Relaxed surfaces of Co3Al4 (R-3m)

Miller indices refer to the conventional cell with roughly a = 4.0 Å, c = 19.3 Å. A slab's termination, or an adsorbate's site, needn't be the most stable one. Unless it was free, the lattice is the bulk crystal's, which may come from another functional.

A (0001) slab (8 Al and 6 Co atoms, net moment 2.5 μB), relaxed in r2SCAN:
14
Lattice="4.003 0 0 -2.0015 3.4667 0 0 0 25.3638" pbc="T T F"
Al 0 0 7.052
Co 2.001 1.156 7.902
Al 0 2.311 8.525
Co 0 0 9.5
Al 2.001 1.156 10.3
Co 0 2.311 10.995
Al 0 0 11.938
Al 0 2.311 13.426
Co 0 0 14.369
Al 2.001 1.156 15.064
Co 0 2.311 15.864
Al 0 0 16.839
Co 2.001 1.156 17.462
Al 0 2.311 18.312

A (0001) slab with H2O added as an adsorbate (24 Al, 18 Co, 2 H and 1 O atoms, net moment 8.6 μB), relaxed in r2SCAN with the first 21 atoms held:
45
Lattice="0 6.9333 0 -6.0044 3.4667 0 0 0 25.3638" pbc="T T F"
Al 0 0 5.802
Al -2.001 3.467 5.802
Al -4.003 6.933 5.802
Co -2.001 1.156 6.652
Co -4.003 4.622 6.652
Co 0 4.622 6.652
Al -4.003 2.311 7.275
Al 0 2.311 7.275
Al -2.001 5.778 7.275
Co 0 0 8.25
Co -2.001 3.467 8.25
Co -4.003 6.933 8.25
Al -2.001 1.156 9.05
Al -4.003 4.622 9.05
Al 0 4.622 9.05
Co -4.003 2.311 9.745
Co 0 2.311 9.745
Co -2.001 5.778 9.745
Al 0 0 10.688
Al -2.001 3.467 10.688
Al -4.003 6.933 10.688
Al -4.001 2.316 12.183
Al -6.002 5.777 12.188
Al -2.009 5.773 12.183
Co -1.992 3.461 13.117
Co -4.008 6.939 13.113
Co -0.008 6.93 13.107
Al -4.003 4.621 13.787
Al -0.001 4.624 13.848
Al -2.004 8.087 13.839
Co -4 2.31 14.618
Co -0.003 2.313 14.638
Co -2.003 5.778 14.621
Al -0.003 0.006 15.554
Al -1.995 3.465 15.578
Al -4.012 6.938 15.572
Co -4.016 4.618 16.177
Co -0.001 4.652 16.279
Co -2.004 8.069 16.262
Al -3.957 2.371 17.071
Al -2.093 5.729 17.077
Al -5.975 5.818 17.099
H -5.106 4.632 18.904
H -0.656 1.132 19.033
O -5.899 5.207 18.975

A (0001) slab with NH3 added as an adsorbate (24 Al, 18 Co, 3 H and 1 N atoms, net moment 8.7 μB), relaxed in r2SCAN with the first 21 atoms held:
46
Lattice="0 6.9333 0 -6.0044 3.4667 0 0 0 25.3638" pbc="T T F"
Al 0 0 5.802
Al -2.001 3.467 5.802
Al -4.003 6.933 5.802
Co -2.001 1.156 6.652
Co -4.003 4.622 6.652
Co 0 4.622 6.652
Al -4.003 2.311 7.275
Al 0 2.311 7.275
Al -2.001 5.778 7.275
Co 0 0 8.25
Co -2.001 3.467 8.25
Co -4.003 6.933 8.25
Al -2.001 1.156 9.05
Al -4.003 4.622 9.05
Al 0 4.622 9.05
Co -4.003 2.311 9.745
Co 0 2.311 9.745
Co -2.001 5.778 9.745
Al 0 0 10.688
Al -2.001 3.467 10.688
Al -4.003 6.933 10.688
Al -4 2.313 12.181
Al 0 2.308 12.181
Al -2.005 5.78 12.187
Co -1.994 3.476 13.114
Co -4.007 6.936 13.113
Co -0.005 6.922 13.114
Al -2.002 1.158 13.801
Al -4.005 4.621 13.801
Al -6.002 8.087 13.86
Co -0.001 2.313 14.616
Co -1.998 5.776 14.638
Co -4.005 9.245 14.616
Al -1.997 3.474 15.574
Al -4.005 6.934 15.568
Al -0.004 6.925 15.574
Co -2.001 1.163 16.184
Co -4.009 4.619 16.184
Co -5.99 8.081 16.315
Al -3.927 2.352 17.067
Al -6.002 5.691 17.067
Al -2.092 5.83 17.087
N -2.024 5.791 19.099
H -2.016 4.83 19.429
H -1.188 6.265 19.429
H -2.844 6.264 19.47

A (0001) slab (8 Al and 6 Co atoms), relaxed in RPBE:
14
Lattice="4.0675 0 0 -2.0338 3.5226 0 0 0 25.5564" pbc="T T F"
Al 0 0 7.098
Co 2.034 1.174 7.962
Al 0 2.348 8.558
Co 0 0 9.577
Al 2.034 1.174 10.428
Co 0 2.348 11.046
Al 0 0 12.053
Al 0 2.348 13.504
Co 0 0 14.51
Al 2.034 1.174 15.129
Co 0 2.348 15.98
Al 0 0 16.998
Co 2.034 1.174 17.594
Al 0 2.348 18.458

A (0001) slab with N added as an adsorbate (24 Al, 18 Co and 1 N atoms), relaxed in RPBE with the first 21 atoms held:
43
Lattice="0 7.0452 0 -6.1013 3.5226 0 0 0 25.5564" pbc="T T F"
Al 0 0 5.848
Al -2.034 3.523 5.848
Al -4.068 7.045 5.848
Co -2.034 1.174 6.712
Co -4.068 4.697 6.712
Co 0 4.697 6.712
Al -4.068 2.348 7.308
Al 0 2.348 7.308
Al -2.034 5.871 7.308
Co 0 0 8.327
Co -2.034 3.523 8.327
Co -4.068 7.045 8.327
Al -2.034 1.174 9.178
Al -4.068 4.697 9.178
Al 0 4.697 9.178
Co -4.068 2.348 9.796
Co 0 2.348 9.796
Co -2.034 5.871 9.796
Al 0 0 10.803
Al -2.034 3.523 10.803
Al -4.068 7.045 10.803
Al -0.003 2.341 12.264
Al -4.059 2.354 12.25
Al -2.041 5.872 12.264
Co -0.009 0.009 13.25
Co -2.029 3.526 13.26
Co -4.064 7.033 13.25
Al -6.092 8.225 13.811
Al -4.069 4.692 13.897
Al -2.038 8.221 13.897
Co -4.074 9.39 14.722
Co -0.016 2.369 14.773
Co -2.024 5.847 14.773
Al -0.021 0.026 15.714
Al -2.071 3.501 15.747
Al -4.055 7.014 15.714
Co -6.009 8.273 16.271
Co -4.153 4.714 16.382
Co -2.062 8.137 16.382
Al -4.044 2.362 17.161
Al -0.133 2.384 17.293
Al -2.069 5.737 17.293
N -1.052 4.089 17.537

A (0001) slab with N added as an adsorbate (24 Al, 18 Co and 1 N atoms), relaxed in RPBE with the first 21 atoms held:
43
Lattice="0 7.0452 0 -6.1013 3.5226 0 0 0 25.5564" pbc="T T F"
Al 0 0 5.848
Al -2.034 3.523 5.848
Al -4.068 7.045 5.848
Co -2.034 1.174 6.712
Co -4.068 4.697 6.712
Co 0 4.697 6.712
Al -4.068 2.348 7.308
Al 0 2.348 7.308
Al -2.034 5.871 7.308
Co 0 0 8.327
Co -2.034 3.523 8.327
Co -4.068 7.045 8.327
Al -2.034 1.174 9.178
Al -4.068 4.697 9.178
Al 0 4.697 9.178
Co -4.068 2.348 9.796
Co 0 2.348 9.796
Co -2.034 5.871 9.796
Al 0 0 10.803
Al -2.034 3.523 10.803
Al -4.068 7.045 10.803
Al -0.002 2.342 12.294
Al -4.061 2.352 12.259
Al -2.041 5.866 12.257
Co -4.072 7.04 13.242
Co -0.003 7.039 13.232
Co -2.029 3.523 13.27
Al -2.022 1.176 13.872
Al -4.086 4.699 13.894
Al -6.097 8.212 13.875
Co -4.04 2.357 14.759
Co -2.056 5.866 14.755
Co -0.009 2.379 14.938
Al -6.099 10.467 15.623
Al -4.009 7.119 15.667
Al -2.076 3.597 15.76
Co -0.016 4.773 16.347
Co -1.955 1.253 16.371
Co -4.175 4.78 16.416
N -0.066 1.386 16.767
Al -2.083 5.888 17.21
Al -4.065 9.367 17.203
Al -5.735 6.471 17.631

A (0001) slab with O added as an adsorbate (24 Al, 18 Co and 1 O atoms), relaxed in RPBE with the first 21 atoms held:
43
Lattice="0 7.0452 0 -6.1013 3.5226 0 0 0 25.5564" pbc="T T F"
Al 0 0 5.848
Al -2.034 3.523 5.848
Al -4.068 7.045 5.848
Co -2.034 1.174 6.712
Co -4.068 4.697 6.712
Co 0 4.697 6.712
Al -4.068 2.348 7.308
Al 0 2.348 7.308
Al -2.034 5.871 7.308
Co 0 0 8.327
Co -2.034 3.523 8.327
Co -4.068 7.045 8.327
Al -2.034 1.174 9.178
Al -4.068 4.697 9.178
Al 0 4.697 9.178
Co -4.068 2.348 9.796
Co 0 2.348 9.796
Co -2.034 5.871 9.796
Al 0 0 10.803
Al -2.034 3.523 10.803
Al -4.068 7.045 10.803
Al -2.034 5.871 12.249
Al -0.004 2.357 12.274
Al -4.062 9.386 12.274
Co -0.004 7.043 13.216
Co -2.028 3.515 13.262
Co -4.071 7.054 13.262
Al -4.073 4.694 13.836
Al -2.034 1.179 13.911
Al -6.097 8.217 13.911
Co -2.055 5.859 14.712
Co -4.071 2.372 14.812
Co -6.083 5.856 14.812
Al -0.052 7.015 15.597
Al -1.992 3.51 15.741
Al -4.057 7.088 15.741
Co -3.909 4.789 16.283
Co -2.065 1.215 16.411
Co -6.082 8.172 16.411
Al -1.902 5.947 17.181
Al -4.295 2.525 17.323
Al -6.062 5.586 17.323
O -4.899 4.217 17.897

A (0001) slab with O added as an adsorbate (24 Al, 18 Co and 1 O atoms), relaxed in RPBE with the first 21 atoms held:
43
Lattice="0 7.0452 0 -6.1013 3.5226 0 0 0 25.5564" pbc="T T F"
Al 0 0 5.848
Al -2.034 3.523 5.848
Al -4.068 7.045 5.848
Co -2.034 1.174 6.712
Co -4.068 4.697 6.712
Co 0 4.697 6.712
Al -4.068 2.348 7.308
Al 0 2.348 7.308
Al -2.034 5.871 7.308
Co 0 0 8.327
Co -2.034 3.523 8.327
Co -4.068 7.045 8.327
Al -2.034 1.174 9.178
Al -4.068 4.697 9.178
Al 0 4.697 9.178
Co -4.068 2.348 9.796
Co 0 2.348 9.796
Co -2.034 5.871 9.796
Al 0 0 10.803
Al -2.034 3.523 10.803
Al -4.068 7.045 10.803
Al -4.067 2.365 12.256
Al -6.095 5.867 12.273
Al -2.048 5.862 12.256
Co -0.002 0.005 13.249
Co -4.073 7.044 13.249
Co -2.036 3.524 13.255
Al -4.077 4.702 13.949
Al -6.099 8.224 13.854
Al -2.036 8.215 13.854
Co -4.057 2.359 14.74
Co -2.038 5.856 14.74
Co -0.019 2.359 14.803
Al -6.058 3.539 15.691
Al -2.052 3.533 15.747
Al -4.06 7 15.691
Co -6.086 8.222 16.309
Co -2.028 8.205 16.309
Co -4.016 4.667 16.59
Al -1.869 5.959 17.202
Al -4.061 9.207 17.202
Al -0.131 2.424 17.327
O -4.869 5.16 18.126
